Relaxed crystal structures

Rb2NpF8 (I4/mmm), relaxed in r2SCAN:
{"group": "I4/mmm", "cell": {"a": 6.645, "c": 10.937}, "sites": [["Rb", "4d", 0, 0.5, 0.25], ["Np", "2a", 0, 0, 0], ["F", "16m", 0.1839, 0.1839, 0.1116]]}

CaNpF6 (Pmn21), relaxed in r2SCAN:
{"group": "Pmn2_1", "cell": {"a": 6.984, "b": 6.455, "c": 4.523}, "sites": [["Np", "2a", 0, 0.122, 0.059], ["Ca", "2a", 0, 0.6144, 0.4539], ["F", "2a", 0, 0.2602, 0.5973], ["F", "2a", 0, 0.7953, 0.9114], ["F", "4b", 0.1885, 0.9225, 0.3789], ["F", "4b", 0.1831, 0.4046, 0.13]]}

Na2NpF6 (P321), relaxed in r2SCAN:
{"group": "P321", "cell": {"a": 5.926, "c": 3.696}, "sites": [["Np", "1a", 0, 0, 0], ["Na", "2d", "1/3", "2/3", 0.554], ["F", "3e", 0.6243, 0, 0], ["F", "3f", 0.2498, 0, 0.5]]}

LuNpF8 (P422), relaxed in r2SCAN:
{"group": "P422", "cell": {"a": 5.05, "c": 4.906}, "sites": [["Np", "1a", 0, 0, 0], ["Lu", "1d", 0.5, 0.5, 0.5], ["F", "8p", 0.187, 0.6924, 0.2459]]}

LuNpF6 (Pmn21), relaxed in r2SCAN:
{"group": "Pmn2_1", "cell": {"a": 6.922, "b": 6.385, "c": 4.71}, "sites": [["Np", "2a", 0, 0.1242, 0.059], ["Lu", "2a", 0, 0.6035, 0.4612], ["F", "2a", 0, 0.272, 0.5746], ["F", "2a", 0, 0.7866, 0.8468], ["F", "4b", 0.185, 0.8814, 0.348], ["F", "4b", 0.191, 0.4407, 0.1385]]}

NpF4 (I422), relaxed in HSE06:
{"group": "I422", "cell": {"a": 5.204, "c": 5.141}, "sites": [["Np", "2a", 0, 0, 0], ["F", "8j", 0.2037, 0.7037, 0.25]]}
